Relaxed structures: P63/mmc InGaO3(11-20) on I-42d AgGaS2(101)

1 cell of InGaO3(11-20) on 2 of AgGaS2(101), with [1-100] along [010]; the film is strained by −0.3% and −1.9% in the plane and +1.3% along its normal. The learned potential PET-MAD placed the film on the substrate, for up to three pairs of terminations. DFT then relaxed up to 6 Å on each side of the interface, with the rest of the substrate held and the rest of the film rigid, and the same atoms of each slab alone.

The strained slab of P63/mmc InGaO3(11-20) alone (22 Ga, 22 In and 66 O atoms), relaxed in r2SCAN+rVV10:
110
Lattice="5.7346 0 0 0 11.8003 0 0 0 30.24" pbc="T T F"
O 5.204 0.307 6.657
O 5.489 4.027 6.656
O 1.948 6.206 6.657
O 1.663 9.926 6.655
O 3.334 2.531 6.761
In 3.537 4.813 6.849
O 3.819 8.431 6.761
In 3.615 10.713 6.849
Ga 5.149 2.173 6.921
Ga 2.004 8.073 6.921
O 2.647 0.249 8.304
In 0.699 5.259 8.29
O 4.505 6.149 8.304
In 0.718 11.159 8.29
O 0.6 2.067 8.408
Ga 2.497 2.195 8.403
O 0.818 7.968 8.407
Ga 4.655 8.095 8.403
O 2.469 4.138 8.572
O 4.683 10.038 8.572
O 5.456 4.141 10.033
O 1.695 10.043 10.033
O 5.511 0.295 10.108
O 3.512 2.141 10.057
Ga 5.44 2.221 10.11
In 3.562 5.213 10.096
O 1.641 6.196 10.108
O 3.64 8.042 10.057
Ga 1.712 8.123 10.109
In 3.59 11.113 10.097
O 2.627 0.272 11.755
O 0.692 2.21 11.754
Ga 2.614 2.209 11.755
O 2.622 4.147 11.755
In 0.706 5.16 11.755
O 4.525 6.172 11.754
O 0.726 8.111 11.754
Ga 4.538 8.11 11.754
O 4.529 10.048 11.756
In 0.712 11.06 11.756
O 5.495 0.272 13.438
O 3.559 2.21 13.437
Ga 5.481 2.209 13.437
O 5.49 4.147 13.438
In 3.573 5.16 13.438
O 1.657 6.172 13.437
Ga 1.671 8.11 13.437
O 3.593 8.111 13.436
O 1.662 10.048 13.439
In 3.579 11.06 13.438
O 2.627 0.272 15.121
O 0.692 2.21 15.12
Ga 2.614 2.209 15.12
O 2.622 4.147 15.121
In 0.706 5.16 15.12
O 4.525 6.172 15.12
O 0.726 8.111 15.119
Ga 4.538 8.11 15.119
O 4.529 10.048 15.121
In 0.712 11.06 15.121
O 5.495 0.272 16.803
O 3.559 2.21 16.802
Ga 5.481 2.209 16.802
O 5.49 4.147 16.803
In 3.573 5.16 16.803
O 1.657 6.172 16.802
Ga 1.671 8.11 16.802
O 3.593 8.111 16.802
O 1.662 10.048 16.804
In 3.579 11.06 16.804
O 2.627 0.272 18.486
O 0.692 2.21 18.485
Ga 2.614 2.209 18.485
O 2.622 4.147 18.486
In 0.706 5.16 18.485
O 4.525 6.172 18.485
O 0.726 8.111 18.484
Ga 4.538 8.11 18.484
O 4.529 10.048 18.487
In 0.712 11.06 18.486
O 5.511 0.292 20.133
Ga 5.438 2.222 20.128
In 3.562 5.216 20.145
O 1.641 6.19 20.132
Ga 1.716 8.121 20.127
In 3.59 11.116 20.147
O 3.511 2.136 20.181
O 5.453 4.146 20.202
O 3.643 8.039 20.181
O 1.699 10.047 20.203
O 2.471 4.14 21.666
O 4.682 10.039 21.666
O 0.594 2.081 21.829
Ga 2.494 2.195 21.835
O 0.823 7.982 21.828
Ga 4.659 8.093 21.835
O 2.636 0.247 21.935
O 4.517 6.146 21.933
In 0.701 5.245 21.954
In 0.717 11.148 21.955
Ga 5.146 2.171 23.317
Ga 2.007 8.071 23.317
In 3.541 4.81 23.398
In 3.611 10.709 23.398
O 3.326 2.535 23.481
O 3.826 8.436 23.48
O 5.202 0.303 23.578
O 5.49 4.026 23.598
O 1.95 6.203 23.577
O 1.663 9.926 23.602

The interface (20 Ag, 42 Ga, 22 In, 66 O and 40 S atoms), relaxed in r2SCAN+rVV10:
190
Lattice="5.7346 0 0 0 11.8003 0 0 0 56" pbc="T T F"
S 4.384 3.413 6.822
S 1.516 9.313 6.822
S 1.589 1.16 7.618
S 4.456 7.06 7.618
Ga 5.394 5.062 7.833
Ga 2.527 10.963 7.833
Ga 2.873 2.864 8.388
Ga 0.005 8.764 8.388
S 1.555 4.713 8.948
S 4.422 10.613 8.948
Ag 0.126 0.816 9.657
Ag 2.994 6.716 9.657
S 4.058 2.475 10.328
S 1.191 8.375 10.328
Ag 5.728 4.291 10.921
Ag 2.861 10.191 10.921
S 1.434 0.329 11.775
S 4.301 6.229 11.775
Ga 2.867 2.046 12.212
Ga 0 7.947 12.212
S 1.651 3.87 12.838
S 4.518 9.77 12.838
Ga 2.867 5.693 13.465
Ga 0 11.593 13.465
S 4.301 1.511 13.902
S 1.434 7.411 13.902
Ag 0 3.44 14.718
Ag 2.867 9.34 14.718
S 4.084 5.263 15.344
S 1.216 11.163 15.344
Ag 2.867 1.186 15.971
Ag 0 7.087 15.971
S 1.434 3.115 16.787
S 4.301 9.015 16.787
Ga 2.867 4.833 17.224
Ga 0 10.733 17.224
S 4.518 0.756 17.85
S 1.651 6.657 17.85
Ga 0 2.58 18.477
Ga 2.867 8.48 18.477
S 4.301 4.298 18.913
S 1.434 10.198 18.913
Ag 2.867 0.326 19.73
Ag 0 6.227 19.73
S 1.216 2.15 20.356
S 4.084 8.05 20.356
Ag 2.867 3.973 20.983
Ag 0 9.873 20.983
S 4.301 0.002 21.799
S 1.434 5.902 21.799
Ga 0 1.72 22.236
Ga 2.867 7.62 22.236
S 4.518 3.543 22.862
S 1.651 9.443 22.862
Ga 0 5.367 23.489
Ga 2.867 11.267 23.489
S 1.434 1.184 23.925
S 4.301 7.085 23.925
Ag 2.867 3.113 24.742
Ag 0 9.014 24.742
S 1.216 4.937 25.368
S 4.084 10.837 25.368
Ag 2.924 6.71 26.027
Ag 0.254 0.642 26.111
S 4.423 2.593 26.684
S 1.455 8.644 26.788
Ga 0.004 4.384 27.201
Ga 2.93 10.305 27.286
S 4.507 6.179 27.924
S 1.726 0.297 28.138
Ga 2.955 2.248 28.394
Ga 0.144 7.906 28.521
S 1.785 4.158 28.586
S 4.432 9.733 28.975
Ag 5.395 0.206 29.723
Ag 0.131 3.51 30.143
S 1.502 7.095 30.101
Ag 3.878 5.745 30.283
S 3.964 2.157 30.408
Ag 2.687 9.216 30.658
O 2.911 5.005 32.169
O 4.796 7.22 32.241
O 4.607 10.894 32.194
In 0.873 5.892 32.285
Ga 2.633 3.088 32.377
O 0.799 3.496 32.368
O 1.057 9.434 32.364
O 2.401 1.19 32.49
Ga 4.936 9.047 32.478
In 0.822 11.696 32.493
O 1.796 7.132 33.846
In 3.689 0.267 33.944
O 5.595 1.218 33.911
In 3.722 6.179 33.884
O 3.679 3.113 33.977
Ga 5.579 3.183 33.961
O 5.571 5.148 34.036
O 3.811 9.03 34.021
Ga 1.911 9.056 34.03
O 1.887 10.964 34.224
O 0.797 3.129 35.637
O 2.735 5.123 35.605
O 4.706 11.014 35.646
In 0.851 0.319 35.691
O 2.783 1.282 35.692
Ga 2.736 3.202 35.661
In 0.836 6.191 35.651
O 4.633 7.153 35.667
O 0.888 8.96 35.661
Ga 4.71 9.089 35.703
In 3.715 0.236 37.339
O 5.63 1.248 37.338
O 3.695 3.187 37.337
Ga 5.617 3.186 37.337
O 5.625 5.123 37.338
In 3.709 6.136 37.338
O 1.793 7.149 37.337
Ga 1.807 9.087 37.337
O 3.729 9.087 37.337
O 1.798 11.024 37.339
In 0.848 0.236 39.021
O 2.763 1.248 39.021
O 0.828 3.187 39.02
Ga 2.749 3.186 39.02
O 2.758 5.123 39.021
In 0.841 6.136 39.02
O 4.661 7.149 39.02
O 0.862 9.087 39.019
Ga 4.674 9.087 39.02
O 4.665 11.024 39.022
In 3.715 0.236 40.704
O 5.63 1.248 40.703
O 3.695 3.187 40.702
Ga 5.617 3.186 40.702
O 5.625 5.123 40.703
In 3.709 6.136 40.703
O 1.793 7.149 40.702
Ga 1.807 9.087 40.702
O 3.729 9.087 40.702
O 1.798 11.024 40.704
In 0.848 0.236 42.386
O 2.763 1.248 42.386
O 0.828 3.187 42.385
Ga 2.749 3.186 42.385
O 2.758 5.123 42.386
In 0.841 6.136 42.385
O 4.661 7.149 42.385
O 0.862 9.087 42.384
Ga 4.674 9.087 42.385
O 4.665 11.024 42.387
In 3.715 0.236 44.069
O 5.63 1.248 44.068
O 3.695 3.187 44.067
Ga 5.617 3.186 44.068
O 5.625 5.123 44.068
In 3.709 6.136 44.068
O 1.793 7.149 44.067
Ga 1.807 9.087 44.067
O 3.729 9.087 44.067
O 1.798 11.024 44.069
In 0.858 0.292 45.729
O 2.779 1.268 45.715
Ga 2.707 3.198 45.71
In 0.831 6.192 45.728
O 4.644 7.167 45.715
Ga 4.719 9.098 45.71
O 0.779 3.113 45.764
O 2.722 5.123 45.785
O 0.911 9.016 45.764
O 4.702 11.023 45.785
O 5.474 5.116 47.249
O 1.951 11.015 47.248
O 3.598 3.057 47.411
Ga 5.497 3.171 47.417
O 3.826 8.958 47.411
Ga 1.927 9.07 47.418
In 3.72 0.324 47.538
O 5.639 1.224 47.517
In 3.704 6.222 47.537
O 1.786 7.123 47.516
Ga 2.414 3.148 48.9
Ga 5.01 9.047 48.9
In 0.809 5.786 48.98
In 0.88 11.685 48.981
O 0.595 3.511 49.064
O 1.095 9.413 49.063
O 2.47 1.279 49.161
O 2.758 5.003 49.181
O 4.953 7.18 49.16
O 4.666 10.902 49.185
